Relaxed surfaces of Sc5Hf2Mg2Ga4B16 (P-6m2)

Miller indices refer to the conventional cell with roughly a = 3.1 Å, c = 38.9 Å. A slab's termination, or an adsorbate's site, needn't be the most stable one. Unless it was free, the lattice is the bulk crystal's, which may come from another functional.

A (0001) slab (16 B, 4 Ga, 2 Hf, 2 Mg and 5 Sc atoms), relaxed in r2SCAN:
29
Lattice="3.1379 0 0 -1.5689 2.7175 0 0 0 51.4202" pbc="T T F"
Ga 1.569 0.906 7.308
Ga 0 1.812 9.447
Mg 0 0 11.754
B 1.569 0.906 13.424
B 0 1.812 13.419
Sc 0 0 15.15
B 1.569 0.906 16.922
B 0 1.812 16.921
Hf 0 0 18.665
B 1.569 0.906 20.409
B 0 1.812 20.409
Sc 0 0 22.179
B 1.569 0.906 23.944
B 0 1.812 23.944
Sc 0 0 25.71
B 1.569 0.906 27.476
B 0 1.812 27.476
Sc 0 0 29.241
B 1.569 0.906 31.011
B 0 1.812 31.011
Hf 0 0 32.756
B 1.569 0.906 34.498
B 0 1.812 34.499
Sc 0 0 36.27
B 1.569 0.906 37.996
B 0 1.812 38.001
Mg 0 0 39.667
Ga 0 1.812 41.973
Ga 1.569 0.906 44.112

A (10-10) slab (64 B, 16 Ga, 8 Hf, 8 Mg and 20 Sc atoms), relaxed in r2SCAN with the first 39 atoms held:
116
Lattice="3.1379 0 0 0 38.9067 0 0 0 24.964" pbc="T T F"
B 0 1.766 11.123
B 0 5.299 11.123
B 0 8.783 11.123
B 0 12.277 11.123
Ga 0 16.222 11.123
Ga 0 22.685 11.123
B 0 26.63 11.123
B 0 30.124 11.123
B 0 33.608 11.123
B 0 37.141 11.123
B 1.569 1.766 12.029
B 1.569 5.299 12.029
B 1.569 8.781 12.029
B 1.569 12.291 12.029
Ga 1.569 18.21 12.029
Ga 1.569 20.697 12.029
B 1.569 26.615 12.029
B 1.569 30.126 12.029
B 1.569 33.608 12.029
B 1.569 37.141 12.029
Sc 0 0 12.935
Sc 0 3.527 12.935
Hf 0 7.044 12.935
Sc 0 10.554 12.935
Mg 0 13.928 12.935
Mg 0 24.979 12.935
Sc 0 28.352 12.935
Hf 0 31.863 12.935
Sc 0 35.38 12.935
B 1.569 1.766 13.841
B 1.569 5.299 13.841
B 1.569 8.783 13.841
B 1.569 12.277 13.841
Ga 1.569 16.222 13.841
Ga 1.569 22.685 13.841
B 1.569 26.63 13.841
B 1.569 30.124 13.841
B 1.569 33.608 13.841
B 1.569 37.141 13.841
Mg 0 13.861 7.546
Mg 0 25.045 7.546
Sc 0 0 7.574
Sc 0 3.521 7.568
Hf 0 7.03 7.595
Sc 0 10.535 7.556
Sc 0 28.372 7.556
Hf 0 31.877 7.595
Sc 0 35.386 7.568
B 1.569 1.765 8.427
B 1.569 5.303 8.408
B 1.569 8.745 8.408
B 1.569 30.162 8.408
B 1.569 33.604 8.408
B 1.569 37.142 8.427
B 1.569 12.201 8.452
Ga 1.569 16.236 8.502
Ga 1.569 22.671 8.502
B 1.569 26.706 8.452
Ga 0 18.206 9.208
Ga 0 20.7 9.208
B 0 1.764 9.302
B 0 5.303 9.3
B 0 8.769 9.297
B 0 12.264 9.316
B 0 26.643 9.316
B 0 30.137 9.297
B 0 33.603 9.3
B 0 37.142 9.302
Sc 1.569 0 10.207
Sc 1.569 3.542 10.203
Hf 1.569 7.038 10.227
Sc 1.569 10.518 10.21
Mg 1.569 13.923 10.23
Mg 1.569 24.983 10.23
Sc 1.569 28.389 10.21
Hf 1.569 31.869 10.227
Sc 1.569 35.365 10.203
B 0 1.763 14.736
B 0 5.288 14.735
B 0 8.809 14.738
B 0 12.334 14.725
Ga 0 18.23 14.703
Ga 0 20.677 14.703
B 0 26.573 14.725
B 0 30.098 14.738
B 0 33.618 14.735
B 0 37.144 14.736
Sc 1.569 0 15.606
Sc 1.569 3.546 15.605
Hf 1.569 7.049 15.611
Sc 1.569 10.564 15.618
Mg 1.569 14.162 15.648
Mg 1.569 24.745 15.648
Sc 1.569 28.343 15.618
Hf 1.569 31.857 15.611
Sc 1.569 35.36 15.605
B 0 1.768 16.634
B 0 5.322 16.626
B 0 8.785 16.628
B 0 12.424 16.629
Ga 0 16.267 16.637
Ga 0 22.639 16.637
B 0 26.482 16.629
B 0 30.121 16.628
B 0 33.584 16.626
B 0 37.139 16.634
B 1.569 1.781 17.125
B 1.569 5.311 17.135
B 1.569 8.781 17.133
B 1.569 12.43 17.079
B 1.569 26.477 17.079
B 1.569 30.125 17.133
B 1.569 33.595 17.135
B 1.569 37.126 17.125
Ga 1.569 18.233 17.189
Ga 1.569 20.674 17.189

A (10-12) slab (64 B, 16 Ga, 8 Hf, 8 Mg and 20 Sc atoms), relaxed in r2SCAN with the first 43 atoms held:
116
Lattice="3.1379 0 0 0 39.2844 0 0 0 25.6851" pbc="T T F"
B 1.569 26.249 10.94
Mg 1.569 13.418 10.977
Ga 0 20.247 11.016
B 1.569 1.122 11.088
B 0 8.197 11.162
Sc 0 35.04 11.253
B 1.569 29.709 11.423
B 1.569 4.621 11.577
B 0 11.657 11.645
Sc 0 38.533 11.741
B 0 26.109 11.835
B 1.569 33.159 11.905
B 1.569 8.07 12.059
Sc 0 2.741 12.229
Ga 0 15.565 12.191
B 0 29.585 12.321
B 1.569 36.659 12.394
B 1.569 11.546 12.545
Mg 1.569 24.363 12.506
Hf 0 6.224 12.716
B 0 33.034 12.802
B 1.569 0.871 12.883
Sc 1.569 27.704 12.972
Ga 0 21.965 13.085
Sc 0 9.701 13.201
B 0 36.533 13.291
B 1.569 4.371 13.371
Ga 1.569 17.408 13.363
Hf 1.569 31.18 13.458
B 0 25.873 13.631
Mg 0 13.042 13.668
Ga 1.569 19.871 13.707
B 0 0.746 13.78
B 1.569 7.821 13.853
Sc 1.569 34.664 13.945
B 0 29.333 14.115
B 0 4.245 14.269
B 1.569 11.281 14.337
Sc 1.569 38.157 14.433
B 1.569 25.733 14.526
B 0 32.783 14.597
B 0 7.694 14.75
Ga 1.569 15.189 14.883
Sc 1.569 28.46 7.597
B 1.569 1.565 7.838
Sc 0 10.401 7.848
Ga 0 22.673 7.953
B 0 37.043 8.102
Mg 0 13.688 8.236
Hf 1.569 31.917 8.174
B 0 1.45 8.299
B 1.569 5.091 8.317
Ga 1.569 18.134 8.289
Ga 1.569 20.606 8.423
B 0 26.9 8.356
Sc 1.569 35.363 8.441
B 1.569 8.772 8.623
B 0 5.054 8.815
B 0 30.135 8.761
Sc 1.569 38.75 8.947
B 1.569 11.987 9.006
B 1.569 26.619 9.125
B 0 33.47 9.219
B 0 8.531 9.356
Ga 1.569 15.89 9.389
Sc 1.569 3.122 9.573
Mg 0 24.85 9.64
B 1.569 29.992 9.626
B 0 11.918 9.84
B 0 36.976 9.76
Hf 1.569 6.687 10.022
B 1.569 33.403 10.094
B 0 1.189 10.184
Sc 0 28.15 10.347
Ga 1.569 22.397 10.469
Sc 1.569 10.102 10.579
B 1.569 36.889 10.632
B 0 4.759 10.682
Ga 0 17.752 10.741
Hf 0 31.564 10.79
Sc 1.569 2.376 14.922
B 1.569 29.177 15.004
Mg 0 23.816 15.119
B 0 36.308 15.056
B 0 11.168 15.223
Hf 1.569 5.809 15.35
B 1.569 32.721 15.501
B 0 0.509 15.585
Sc 0 27.243 15.685
Sc 1.569 9.227 15.927
B 1.569 36.222 15.927
Ga 0 17.104 15.979
B 0 3.998 16.072
Ga 0 19.522 16.052
Hf 0 30.828 16.12
Ga 1.569 21.539 16.173
B 1.569 25.373 16.33
B 1.569 0.44 16.438
Mg 1.569 12.862 16.396
B 0 7.346 16.545
Sc 0 34.426 16.75
B 1.569 3.849 16.934
B 1.569 28.943 16.877
B 0 25.142 16.985
B 0 10.978 17.133
Sc 0 37.85 17.249
B 1.569 7.081 17.347
Ga 0 15.034 17.342
B 0 28.893 17.375
B 1.569 32.439 17.374
Sc 0 1.993 17.544
B 1.569 10.937 17.574
B 1.569 36.159 17.577
B 0 32.334 17.861
Hf 0 5.489 18.005
Mg 1.569 23.778 18.039

A (10-13) slab (64 B, 16 Ga, 8 Hf, 8 Mg and 20 Sc atoms), relaxed in r2SCAN with the first 44 atoms held:
116
Lattice="3.1379 0 0 1.5689 39.7516 0 0 0 25.3438" pbc="T T F"
Ga 1.569 20.902 10.579
Sc 3.138 26.635 10.855
B 3.138 35.608 10.884
B 1.569 31.965 11.046
Sc 3.138 1.223 11.083
B 3.138 10.158 11.104
Ga 3.138 18.771 11.058
B 1.569 6.551 11.274
B 1.569 24.764 11.388
Hf 3.138 30.071 11.575
B 3.138 39.065 11.609
Hf 3.138 4.665 11.804
B 1.569 35.423 11.771
Ga 3.138 14.019 11.914
B 1.569 9.986 11.994
B 1.569 28.183 12.105
B 1.569 2.771 12.333
B 3.138 24.564 12.272
Sc 3.138 33.513 12.296
Sc 3.138 8.101 12.524
B 1.569 38.879 12.495
Mg 1.569 22.776 12.823
B 1.569 31.593 12.819
B 1.569 6.181 13.048
B 3.138 27.999 12.992
Sc 3.138 36.965 13.02
B 3.138 2.585 13.22
Mg 3.138 11.402 13.216
Ga 1.569 15.78 13.208
Ga 3.138 20.345 13.239
Sc 1.569 26.078 13.515
B 1.569 35.051 13.544
Sc 1.569 0.665 13.743
Ga 1.569 18.213 13.718
B 3.138 31.407 13.706
B 1.569 9.601 13.764
B 3.138 5.994 13.934
B 3.138 24.206 14.048
Hf 1.569 29.514 14.235
B 1.569 38.507 14.268
B 3.138 34.865 14.431
Hf 1.569 4.108 14.464
Ga 1.569 13.462 14.573
B 3.138 9.429 14.654
Mg 1.569 23.932 7.535
Mg 3.138 12.319 7.652
Sc 3.138 38.071 7.721
B 3.137 28.958 7.834
B 1.569 32.622 7.829
Ga 3.139 21.455 8.003
B 3.138 3.541 8.063
B 1.569 7.223 8.058
Ga 1.567 16.912 8.146
Sc 1.569 27.197 8.085
Sc 1.569 1.789 8.314
Ga 1.569 19.401 8.285
B 3.138 32.498 8.288
B 1.569 36.417 8.4
B 3.138 7.088 8.515
B 1.569 10.928 8.645
B 3.138 25.307 8.789
Hf 1.569 30.5 8.832
B 1.569 39.599 8.99
Hf 1.569 5.093 9.069
Ga 1.567 14.583 9.089
B 3.138 36.097 9.111
B 3.138 10.667 9.322
B 3.138 28.665 9.501
B 1.569 25.122 9.605
Sc 1.569 34.179 9.598
B 3.138 3.255 9.732
Sc 1.569 8.752 9.849
B 3.138 39.456 9.813
B 3.138 32.137 10.14
Mg 3.138 23.32 10.194
B 3.138 6.719 10.368
B 1.569 28.517 10.355
Sc 1.569 37.576 10.432
B 1.569 3.112 10.587
Ga 3.136 16.323 10.552
Mg 1.569 12.061 10.651
B 3.138 27.653 14.748
B 1.569 24.031 14.93
Sc 1.569 32.9 14.888
B 3.138 2.243 14.975
Sc 1.569 7.49 15.125
B 3.138 38.344 15.164
Mg 3.138 22.039 15.435
B 3.138 31.022 15.488
B 1.569 27.473 15.603
B 3.138 5.617 15.719
Sc 1.569 36.283 15.713
B 1.569 2.064 15.83
Ga 3.137 15.267 15.881
Mg 1.569 10.74 16.042
Ga 3.138 17.7 16.032
Ga 1.569 19.753 16.053
B 3.138 34.374 16.197
Sc 3.138 25.669 16.313
B 1.569 30.85 16.345
B 3.138 8.939 16.448
Sc 3.138 0.265 16.531
B 1.569 5.435 16.576
B 1.569 23.573 16.785
Ga 3.137 12.989 16.893
Hf 3.138 28.96 16.925
B 1.569 34.059 16.921
B 3.138 37.966 17.024
Hf 3.138 3.559 17.155
B 1.569 8.61 17.191
B 3.138 23.444 17.199
B 1.569 27.293 17.296
B 1.569 1.9 17.522
B 1.569 37.852 17.468
Sc 3.138 32.422 17.592
Sc 3.138 7.001 17.846

A (10-11) slab (64 B, 16 Ga, 8 Hf, 8 Mg and 20 Sc atoms), relaxed in r2SCAN with the first 43 atoms held:
116
Lattice="3.1379 0 0 1.5689 39.0015 0 0 0 25.664" pbc="T T F"
Ga 1.569 20.331 10.797
B 3.138 33.274 10.792
Sc 3.138 10.15 10.993
B 3.138 36.798 11.039
Mg 3.138 13.515 11.229
B 1.569 26.235 11.209
B 1.569 1.32 11.285
B 1.569 4.844 11.531
B 1.569 29.737 11.453
B 1.569 33.211 11.696
B 1.569 8.32 11.774
B 1.569 36.735 11.942
B 1.569 11.805 12.017
Mg 3.138 24.54 11.999
B 3.138 1.257 12.188
Sc 3.138 27.905 12.234
Ga 1.569 15.741 12.292
B 3.138 4.781 12.435
Hf 3.138 31.407 12.478
B 3.138 8.255 12.677
Ga 1.569 22.188 12.742
Sc 3.138 34.915 12.723
B 3.138 11.756 12.922
B 1.569 26.124 13.017
Sc 3.138 38.433 12.969
Sc 1.569 2.95 13.215
Ga 3.138 17.661 13.334
B 1.569 29.609 13.261
Hf 1.569 6.459 13.46
Ga 3.138 20.141 13.507
B 1.569 33.084 13.503
Sc 1.569 9.961 13.704
B 1.569 36.609 13.75
Mg 1.569 13.326 13.939
B 3.138 26.046 13.92
B 3.138 1.13 13.996
B 3.138 4.655 14.242
B 3.138 29.548 14.164
B 3.138 33.021 14.407
B 3.138 8.13 14.484
B 3.138 11.616 14.728
Mg 1.569 24.35 14.709
B 3.138 36.546 14.653
Sc 3.138 38.832 7.583
B 3.138 11.978 7.668
Ga 3.165 20.763 7.849
Sc 1.569 3.342 7.862
B 1.57 26.177 8.011
Hf 1.569 6.82 8.139
Sc 1.569 10.322 8.153
Ga 3.158 18.217 8.192
B 1.569 29.962 8.166
Mg 1.569 13.634 8.324
B 3.138 26.184 8.45
B 1.569 33.43 8.409
B 1.569 37.274 8.463
B 3.138 1.564 8.616
B 3.138 29.913 8.667
B 3.138 5.046 8.83
B 3.138 33.407 8.91
B 3.138 8.458 9.063
B 3.138 37.058 9.214
B 3.138 11.992 9.337
Ga 3.144 15.96 9.358
Mg 1.569 24.393 9.365
B 1.569 1.488 9.468
Sc 1.569 28.052 9.526
B 1.569 4.989 9.72
Hf 1.569 31.587 9.8
B 1.569 8.446 9.946
Ga 3.138 22.212 9.992
Sc 1.569 35.219 9.953
B 1.569 11.944 10.224
B 3.138 26.252 10.332
Sc 1.569 38.696 10.315
Sc 3.138 3.174 10.498
Ga 1.578 17.809 10.648
B 3.138 29.758 10.555
Hf 3.138 6.65 10.76
B 1.569 1.028 14.891
Sc 1.569 27.744 14.949
Ga 3.138 15.553 14.952
B 1.569 4.583 15.134
Hf 1.569 31.209 15.173
B 1.569 8.119 15.396
Ga 3.139 22.066 15.391
Sc 1.569 34.645 15.371
B 1.569 11.643 15.589
B 3.138 25.962 15.734
Sc 1.569 38.101 15.734
Sc 3.138 2.772 15.889
Ga 1.572 17.596 15.874
B 3.138 29.429 15.979
Hf 3.138 6.281 16.13
Ga 1.573 20.03 16.166
B 3.138 32.857 16.22
B 3.138 36.276 16.474
Sc 3.138 9.915 16.566
B 1.569 25.94 16.602
B 1.569 0.899 16.785
B 1.569 29.374 16.867
B 1.569 4.484 17.02
Mg 3.138 13.231 17.007
B 1.569 32.77 17.095
B 1.569 11.557 17.231
B 1.569 36.052 17.236
B 3.138 0.898 17.266
B 1.569 7.947 17.287
Ga 1.568 15.597 17.407
B 3.138 4.439 17.526
Mg 3.138 24.282 17.498
Sc 3.138 27.558 17.601
B 3.138 7.884 17.782
Hf 3.138 31.025 17.804
Ga 1.569 21.887 17.941
Sc 3.138 34.527 18.119

A (10-12) slab (64 B, 16 Ga, 8 Hf, 8 Mg and 20 Sc atoms), relaxed in r2SCAN with the first 43 atoms held:
116
Lattice="3.1379 0 0 0 39.2844 0 0 0 25.6787" pbc="T T F"
Hf 0 30.804 10.847
B 1.569 25.497 11.02
Mg 1.569 12.666 11.057
Ga 0 19.495 11.096
B 1.569 0.37 11.169
B 0 7.445 11.242
Sc 0 34.288 11.334
B 1.569 28.957 11.504
B 1.569 3.869 11.657
B 0 10.905 11.726
Sc 0 37.781 11.822
B 0 25.357 11.915
B 1.569 32.407 11.986
B 1.569 7.318 12.139
Sc 0 1.989 12.309
Ga 0 14.813 12.272
B 0 28.833 12.401
B 1.569 35.907 12.474
B 1.569 10.794 12.625
Mg 1.569 23.611 12.586
Hf 0 5.472 12.796
B 0 32.282 12.883
B 1.569 0.12 12.963
Sc 1.569 26.952 13.053
Ga 0 21.213 13.166
Sc 0 8.949 13.282
Ga 1.569 16.656 13.444
B 0 35.781 13.371
B 1.569 3.619 13.452
Hf 1.569 30.429 13.538
Mg 0 12.29 13.748
B 0 25.121 13.712
Ga 1.569 19.119 13.788
B 1.569 7.069 13.934
B 0 39.279 13.86
Sc 1.569 33.912 14.025
B 0 28.581 14.195
B 0 3.493 14.349
B 1.569 10.529 14.417
Sc 1.569 37.405 14.513
B 1.569 24.981 14.607
B 0 32.031 14.677
B 0 6.942 14.831
B 0 32.813 7.618
Sc 1.569 27.691 7.671
B 1.569 0.821 7.919
Sc 0 9.646 7.927
Ga 0 21.924 8.017
Hf 1.569 31.19 8.115
B 0 36.338 8.179
Mg 0 12.934 8.314
B 0 0.705 8.38
B 1.569 4.341 8.395
Ga 1.569 17.39 8.39
B 0 26.129 8.437
Sc 1.569 34.58 8.44
Ga 1.569 19.859 8.497
B 1.569 8.021 8.704
B 0 29.338 8.827
B 0 4.304 8.895
Sc 1.569 38.005 9.028
B 1.569 11.236 9.087
B 1.569 25.855 9.205
B 0 32.765 9.325
B 0 7.78 9.437
Ga 1.569 15.139 9.461
Sc 1.569 2.376 9.656
Mg 0 24.089 9.729
B 1.569 29.224 9.69
B 0 36.219 9.832
B 0 11.166 9.919
Hf 1.569 5.935 10.102
B 1.569 32.642 10.197
B 0 0.446 10.265
Sc 0 27.392 10.422
Ga 1.569 21.644 10.545
Sc 1.569 9.35 10.66
B 1.569 36.144 10.709
B 0 4.009 10.762
Ga 0 16.997 10.842
Ga 1.569 14.459 14.827
Sc 1.569 1.619 15.005
B 1.569 28.468 15.112
Mg 0 23.071 15.209
B 0 35.545 15.151
B 0 10.417 15.302
Hf 1.569 5.055 15.432
B 1.569 31.98 15.536
Sc 0 26.495 15.748
B 0 39.031 15.666
Sc 1.569 8.475 16.01
Ga 0 16.371 16.028
B 1.569 35.426 16.022
Ga 0 18.789 16.127
B 0 3.24 16.155
Ga 1.569 20.801 16.293
Hf 0 30.181 16.325
B 1.569 24.637 16.412
Mg 1.569 12.118 16.457
B 1.569 38.952 16.52
B 0 6.591 16.625
Sc 0 33.547 16.9
B 1.569 3.092 17.019
B 1.569 28.209 16.984
B 0 24.417 17.069
B 0 10.231 17.208
B 1.569 31.711 17.216
Ga 0 14.278 17.308
Sc 0 37.043 17.32
B 1.569 6.326 17.427
B 0 28.103 17.452
Sc 0 1.224 17.624
B 1.569 10.195 17.648
B 1.569 35.31 17.68
Hf 0 4.735 18.086
Mg 1.569 23.062 18.139
